Relaxed surfaces of Zr3N4 (P21/m)

Miller indices refer to the conventional cell with roughly a = 6.1 Å, b = 3.2 Å, c = 9.1 Å, beta = 99.7°. A slab's termination, or an adsorbate's site, needn't be the most stable one. Unless it was free, the lattice is the bulk crystal's, which may come from another functional.

A (001) slab (16 N and 12 Zr atoms), relaxed in PBEsol:
28
Lattice="3.2092 0 0 0 6.0956 0 0 0 30.6279" pbc="T T F"
N 2.407 1.524 7.521
N 2.407 4.572 7.626
Zr 0.802 0.015 7.834
Zr 0.802 3.034 7.837
N 0.802 3.154 9.809
N 0.802 5.993 9.806
Zr 2.407 4.576 10.445
Zr 0.802 1.523 11.305
N 2.407 0.115 11.941
N 2.407 2.944 11.949
Zr 2.407 3.054 13.954
Zr 2.407 6.076 13.963
N 0.802 1.523 14.171
N 0.802 4.562 14.258
N 2.407 0.004 16.37
N 2.407 3.043 16.457
Zr 0.802 1.512 16.674
Zr 0.802 4.586 16.665
N 0.802 1.622 18.679
N 0.802 4.451 18.687
Zr 2.407 3.043 19.323
Zr 0.802 6.086 20.183
N 2.407 1.413 20.819
N 2.407 4.669 20.822
Zr 2.407 1.532 22.791
Zr 2.407 4.551 22.794
N 0.802 6.09 23.002
N 0.802 3.043 23.107

A (210) slab (40 N and 30 Zr atoms), relaxed in PBEsol:
70
Lattice="8.8517 0 0 -1.0531 8.9392 0 0 0 24.7722" pbc="T T F"
N 0.932 1.795 7.608
N 5.699 1.691 7.727
Zr 7.824 1.158 7.876
Zr 5.132 3.673 7.908
Zr 0.742 3.808 7.904
N 2.989 4.032 7.959
N 7.441 3.983 7.955
N 5.187 5.939 8.21
N 0.767 6.07 8.2
Zr 7.298 6.247 8.212
Zr 2.934 6.27 8.21
N 2.936 8.325 8.275
N 7.58 8.284 8.395
Zr 2.061 0.093 8.618
Zr 5.157 0.73 9.588
N 3.095 1.374 9.891
N 7.496 1.445 9.854
Zr 2.863 3.395 10.004
N 5.107 3.57 10.018
N 0.681 3.717 10.041
Zr 7.311 3.464 10.065
N 2.886 5.819 10.3
N 7.308 5.926 10.302
Zr 0.688 6.086 10.36
Zr 5.065 6.123 10.355
N 0.655 8.12 10.522
N 5.206 8.094 10.645
Zr 7.404 8.663 10.739
Zr 2.848 0.472 11.937
N 4.96 1.151 11.9
N 0.696 1.111 12.069
Zr 0.578 3.133 12.19
Zr 5.012 3.124 12.221
N 2.799 3.35 12.251
N 7.213 3.46 12.258
N 0.586 5.479 12.515
N 4.999 5.59 12.521
Zr 2.787 5.815 12.551
Zr 7.22 5.806 12.582
N 7.102 7.828 12.704
Zr 4.95 8.468 12.835
N 2.839 7.788 12.873
Zr 0.394 0.276 14.034
N 2.593 0.845 14.127
N 7.143 0.82 14.25
Zr 2.734 2.817 14.417
Zr 7.111 2.853 14.412
N 0.49 3.013 14.471
N 4.913 3.12 14.473
N 7.118 5.222 14.732
Zr 0.488 5.476 14.707
N 2.692 5.369 14.755
Zr 4.936 5.544 14.768
N 0.303 7.494 14.918
N 4.704 7.566 14.881
Zr 2.642 8.21 15.184
Zr 5.738 8.846 16.154
N 0.219 0.655 16.377
N 4.863 0.614 16.498
Zr 0.5 2.692 16.561
Zr 4.864 2.669 16.563
N 7.032 2.87 16.572
N 2.612 3 16.562
N 4.81 4.907 16.813
N 0.357 4.956 16.817
Zr 7.057 5.131 16.868
Zr 2.666 5.266 16.864
Zr -0.025 7.782 16.896
N 2.1 7.248 17.046
N 6.867 7.145 17.165

A (21-1) slab (40 N and 30 Zr atoms), relaxed in PBEsol:
70
Lattice="8.8517 0 0 -3.3802 8.9383 0 0 0 24.7781" pbc="T T F"
N -1.51 7.582 7.589
N 3.228 7.673 7.724
Zr -1.703 5.571 7.922
Zr 2.706 5.697 7.914
Zr 5.369 8.193 7.877
N 0.554 5.311 7.992
N 4.992 5.43 7.956
Zr 0.45 3.103 8.211
Zr 4.878 3.099 8.186
N 7.163 3.349 8.193
N 2.749 3.377 8.196
N 4.899 1.067 8.293
N 0.745 1.055 8.412
Zr 2.987 0.303 8.616
Zr 2.715 8.634 9.6
N 5.033 7.928 9.849
N 0.645 7.973 9.891
N 2.669 5.775 10.021
Zr 0.425 5.97 10.02
N -1.752 5.647 10.063
Zr 4.882 5.892 10.081
Zr 7.043 3.23 10.337
N 0.441 3.407 10.307
N 4.854 3.535 10.283
Zr 2.655 3.268 10.351
N 2.653 1.252 10.525
Zr 0.536 0.696 10.734
N 7.197 1.247 10.663
N 2.504 8.205 11.886
Zr 0.404 8.885 11.946
N -1.755 8.228 12.057
Zr -1.852 6.219 12.215
Zr 2.581 6.225 12.233
N 4.788 5.894 12.286
N 0.354 5.993 12.252
Zr 4.762 3.53 12.545
N 6.988 3.762 12.526
N 2.554 3.861 12.492
Zr 0.343 3.536 12.563
N 0.245 1.527 12.721
Zr 6.938 0.87 12.832
N 4.838 1.55 12.892
Zr 1.335 0.121 14.044
N 0.145 8.508 14.115
N 4.689 8.503 14.253
Zr 0.299 6.525 14.442
Zr 4.687 6.487 14.427
N 2.488 6.22 14.495
N -1.95 6.348 14.471
Zr 2.46 3.863 14.697
N 0.242 4.108 14.715
Zr 6.917 3.785 14.758
N 4.673 3.98 14.757
N 2.309 1.827 14.929
N 6.697 1.782 14.887
Zr 4.627 1.121 15.178
Zr 7.736 0.514 16.162
N -2.254 8.7 16.366
N 2.443 8.688 16.486
N 0.179 6.406 16.585
N 4.593 6.378 16.582
Zr -1.96 6.652 16.567
Zr 2.465 6.656 16.592
N 2.35 4.325 16.822
N 6.788 4.444 16.786
Zr 1.973 1.562 16.901
Zr 4.637 4.058 16.864
Zr 0.194 4.184 16.856
N 4.114 2.081 17.054
N 0 2.173 17.19

A (011) slab (32 N and 24 Zr atoms), relaxed in PBEsol:
56
Lattice="6.0956 0 0 -1.5293 9.4329 0 0 0 26.3312" pbc="T T F"
Zr 4.553 1.47 7.716
N 1.527 5.614 7.873
N 4.562 5.618 7.861
N 0.001 2.531 8.234
N 3.01 2.541 8.238
N -0.002 8.93 8.3
Zr 1.483 7.488 8.669
Zr 4.61 7.49 8.666
N 3.048 9.063 8.699
Zr -0.008 4.608 8.823
Zr 3.05 4.596 8.839
Zr 1.5 1.398 9.231
N -0.001 6.656 10.008
N 3.046 6.729 10.068
N 1.529 4.056 10.532
N 4.556 4.128 10.565
Zr 3.049 9.335 10.869
N 0.114 1.283 11.005
N 2.92 1.266 10.991
Zr 4.582 6.249 11.552
Zr 1.516 6.265 11.558
Zr 3.056 3.148 11.758
Zr -0.018 3.218 11.786
N 1.618 8.223 12.093
N 4.46 8.223 12.093
Zr 1.511 0.176 12.442
N 0.012 5.441 12.918
N 3.04 5.643 12.997
N 1.526 2.698 13.334
N 4.554 2.9 13.413
Zr 3.056 8.165 13.889
N 0.106 0.118 14.238
N 2.949 0.118 14.238
Zr 4.584 5.123 14.545
Zr 1.51 5.193 14.573
Zr -0.016 2.092 14.78
Zr 3.051 2.076 14.773
N 1.646 7.075 15.341
N 4.452 7.058 15.326
Zr -0.011 8.439 15.463
N 0.01 4.213 15.766
N 3.037 4.285 15.799
N 1.521 1.612 16.263
N 4.567 1.685 16.323
Zr 3.067 6.943 17.101
Zr 1.516 3.745 17.492
Zr 4.574 3.733 17.509
N -0.011 8.711 17.632
Zr -0.044 0.851 17.665
Zr 3.083 0.853 17.662
N 3.039 8.843 18.032
N 1.556 5.8 18.094
N 4.566 5.81 18.097
N 0.004 2.723 18.471
N 3.039 2.727 18.458
Zr 0.014 6.871 18.615

A (110) slab (32 N and 24 Zr atoms), relaxed in PBEsol:
56
Lattice="6.8888 0 0 -1.3532 8.8987 0 0 0 25.7893" pbc="T T F"
N -0.504 3.814 7.603
N -0.272 7.977 7.732
N 4.449 1.242 7.901
Zr -0.585 5.922 7.863
Zr 4.464 3.23 8.218
N 4.464 5.755 8.554
Zr 2.714 0.37 8.685
Zr 4.84 8.72 8.661
N 2.478 3.595 8.993
Zr 2.445 5.849 9.234
Zr 0.395 3.226 9.336
N 2.688 7.859 9.311
N 0.613 1.173 9.458
N 0.282 5.561 9.787
N 5.13 3.336 10.29
N 5.127 7.839 10.619
Zr 5.134 5.806 10.663
N 3.029 0.998 10.769
Zr 3.017 3.002 10.978
N 3.024 5.56 11.207
Zr 3.096 8.371 11.448
Zr 1.014 0.335 11.497
N 0.986 3.172 11.755
Zr 0.95 5.672 11.996
N 1.066 7.664 12.142
N 5.882 0.893 12.324
Zr 5.77 2.906 12.278
N 5.759 5.282 12.656
N 3.675 3.163 13.133
Zr 3.664 5.538 13.511
N 3.552 7.551 13.465
N 1.479 0.78 13.647
Zr 1.596 2.772 13.793
N 1.559 5.272 14.034
Zr 6.338 0.073 14.341
Zr 1.532 8.109 14.293
N 6.411 2.884 14.583
Zr -0.472 5.442 14.812
N -0.484 7.446 15.02
Zr 4.301 2.638 15.127
N 4.308 0.605 15.17
N 4.304 5.108 15.5
N 2.263 2.883 16.002
N 1.932 7.271 16.331
N 6.746 0.585 16.478
Zr 2.151 5.218 16.453
Zr 0.1 2.595 16.555
N 0.067 4.849 16.797
Zr -0.169 8.074 17.104
Zr 3.241 8.623 17.129
N 4.97 2.689 17.235
Zr 4.97 5.214 17.571
Zr 3.131 2.522 17.927
N 4.985 7.202 17.888
N 2.818 0.467 18.058
N 3.049 4.63 18.187

A (31-2) slab (56 N and 42 Zr atoms), relaxed in PBEsol:
98
Lattice="10.48 0 0 4.8758 9.9218 0 0 0 26.833" pbc="T T F"
N 10.752 9.17 7.581
N 14.213 8.358 7.693
Zr 12.285 7.736 7.919
Zr 5.167 6.798 8.141
Zr 8.995 8.106 8.127
N 5.683 4.771 8.313
N 13.102 5.708 8.42
N 7.138 7.19 8.534
N 10.144 6.531 8.551
Zr 3.867 3.987 8.79
Zr 11.047 4.617 8.943
Zr 6.187 0.395 9.285
N 4.717 1.983 9.285
N 9.309 3.642 9.258
Zr 7.669 4.914 9.308
N 8.159 0.971 9.386
N 1.928 2.922 9.363
Zr 14.552 9.38 9.575
Zr 2.78 1.068 9.803
N 12.249 8.251 9.96
N 9.078 8.96 10.045
N 4.777 7.29 10.088
N 6.064 9.732 10.204
Zr 13.394 6.469 10.476
Zr 10.048 7.058 10.691
Zr 6.76 7.643 10.835
N 7.118 3.69 10.892
N 3.893 4.515 10.87
N 11.411 5.367 10.927
Zr 8.785 2.257 10.953
N 8.304 6.106 10.983
Zr 5.302 2.83 11.173
Zr 1.817 3.447 11.46
N 9.332 0.047 11.663
N 6.204 0.889 11.682
N 3.12 1.633 11.791
N 10.677 2.374 11.994
Zr 12.425 9.112 11.993
Zr 9.087 9.637 12.304
Zr 0.807 0.281 12.493
N 6.136 6.309 12.53
N 13.384 7.085 12.573
N 10.47 7.95 12.621
N 7.306 8.723 12.618
Zr 7.783 4.807 12.736
Zr 4.381 5.409 12.86
N 8.302 2.707 13.174
Zr 11.385 5.98 13.169
N 5.292 3.455 13.333
N 2.24 4.222 13.5
Zr 6.627 1.698 13.664
N 9.71 4.97 13.659
Zr 3.151 2.268 13.973
Zr 10.229 2.87 14.097
N 5.101 8.876 14.215
N 12.418 9.649 14.212
N 4.628 0.592 14.26
N 1.396 1.368 14.303
Zr 6.724 7.396 14.34
Zr 13.8 7.962 14.529
N 7.334 5.303 14.839
Zr 10.462 8.487 14.84
N 4.412 6.044 15.042
N 11.808 6.789 15.151
N 8.68 7.63 15.17
Zr 5.715 4.23 15.373
Zr 12.71 4.847 15.66
N 9.707 1.571 15.85
N 6.6 2.311 15.906
N 10.893 3.987 15.941
Zr 9.227 5.42 15.88
Zr 0.771 0.034 15.998
N 3.639 3.162 15.963
Zr 7.964 0.619 16.142
Zr 4.618 1.208 16.357
N 6.343 7.867 16.629
N 2.754 0.387 16.745
N 13.809 8.639 16.788
N 10.638 9.348 16.873
Zr 4.752 6.609 17.03
Zr 8.336 8.219 17.258
N 9.853 6.707 17.447
Zr 10.343 2.763 17.525
N 5.603 4.755 17.47
N 2.814 5.694 17.548
Zr 11.825 7.282 17.548
N 8.702 4.035 17.575
Zr 6.965 3.061 17.89
Zr 3.665 3.691 18.043
N 0.394 0.487 18.299
N 7.868 1.146 18.282
N 4.91 1.97 18.413
N 1.848 2.906 18.521
Zr 2.365 0.879 18.692
Zr 13.892 9.493 18.706
Zr 10.603 9.863 18.914
N 8.675 9.241 19.14
N 12.136 8.429 19.252

A (310) slab (56 N and 42 Zr atoms), relaxed in PBEsol:
98
Lattice="9.001 0 0 1.0356 11.348 0 0 0 27.2337" pbc="T T F"
N 1.882 1.988 7.665
Zr 3.955 1.991 7.772
N 6.114 1.886 7.983
Zr 1.303 0.007 8.228
N 3.916 0.033 8.267
N 2.675 9.277 8.288
Zr 7.458 11.249 8.524
Zr 4.678 9.278 8.622
N 9.427 10.859 8.84
N 6.928 9.098 8.908
N 4.647 7.152 9.121
N 2.064 4.809 9.362
Zr 6.936 6.973 9.368
Zr 4.095 5.183 9.453
N 8.953 6.753 9.499
Zr 0.906 8.595 9.48
Zr 1.364 2.816 9.612
N 6.281 4.86 9.722
N 3.933 2.689 9.751
Zr 6.492 2.728 9.869
N 1.623 0.618 10.153
Zr 3.668 0.6 10.393
N 8.432 2.345 10.412
N 6.056 0.409 10.545
N 4.649 9.785 10.714
N 2.046 7.704 10.971
Zr 8.756 0.08 11.083
Zr 1.147 5.699 11.08
Zr 4.076 7.735 11.123
Zr 6.993 9.583 11.075
N 9.017 9.414 11.256
N 6.48 7.466 11.399
N 4.018 5.516 11.527
N 1.62 3.461 11.709
Zr 6.488 5.27 11.832
Zr 3.597 3.363 11.965
N 6.021 3.147 12.239
N 8.441 5.029 12.224
N 3.624 1.183 12.444
Zr 5.971 1 12.71
Zr 8.813 2.873 12.675
N 2.036 10.468 12.656
Zr 4.047 10.39 12.839
N 7.977 0.862 12.909
Zr 1.176 8.44 12.892
N 6.43 10.177 13.133
N 1.597 6.287 13.272
N 4.04 8.217 13.286
Zr 3.549 6.076 13.647
Zr 6.487 7.995 13.587
N 5.997 5.853 13.948
N 8.439 7.784 13.962
N 3.606 3.893 14.101
N 1.024 1.861 14.325
Zr 8.861 5.631 14.341
Zr 5.99 3.681 14.395
Zr 3.03 1.723 14.524
N 8 3.602 14.578
Zr 1.224 11.198 14.558
N 5.377 1.539 14.79
N 1.596 9.042 15.01
N 4.016 10.924 14.994
Zr 6.44 10.708 15.268
Zr 3.548 8.801 15.402
N 8.417 10.61 15.525
N 6.019 8.555 15.707
N 3.557 6.605 15.834
N 1.02 4.656 15.978
Zr 5.961 6.336 16.11
Zr 0.245 2.643 16.151
Zr 3.044 4.488 16.159
Zr 8.889 8.371 16.153
N 7.991 6.367 16.262
N 5.388 4.286 16.52
N 2.945 2.314 16.689
N 0.569 0.378 16.822
Zr 5.333 2.122 16.841
N 7.378 2.105 17.08
Zr 3.544 11.343 17.365
N 5.068 0.034 17.483
N 3.756 9.211 17.511
Zr 8.673 11.255 17.622
N 1.084 7.318 17.734
Zr 9.13 5.475 17.754
Zr 5.941 8.888 17.781
Zr 3.101 7.098 17.866
N 7.973 9.261 17.871
N 5.389 6.918 18.112
N 3.109 4.973 18.326
N 0.61 3.212 18.394
Zr 5.359 4.792 18.611
Zr 2.579 2.821 18.71
N 7.362 4.794 18.946
N 5.085 2.69 18.966
Zr 7.698 2.716 19.006
N 2.887 0.837 19.25
Zr 5.046 0.732 19.462
N 7.119 0.735 19.568
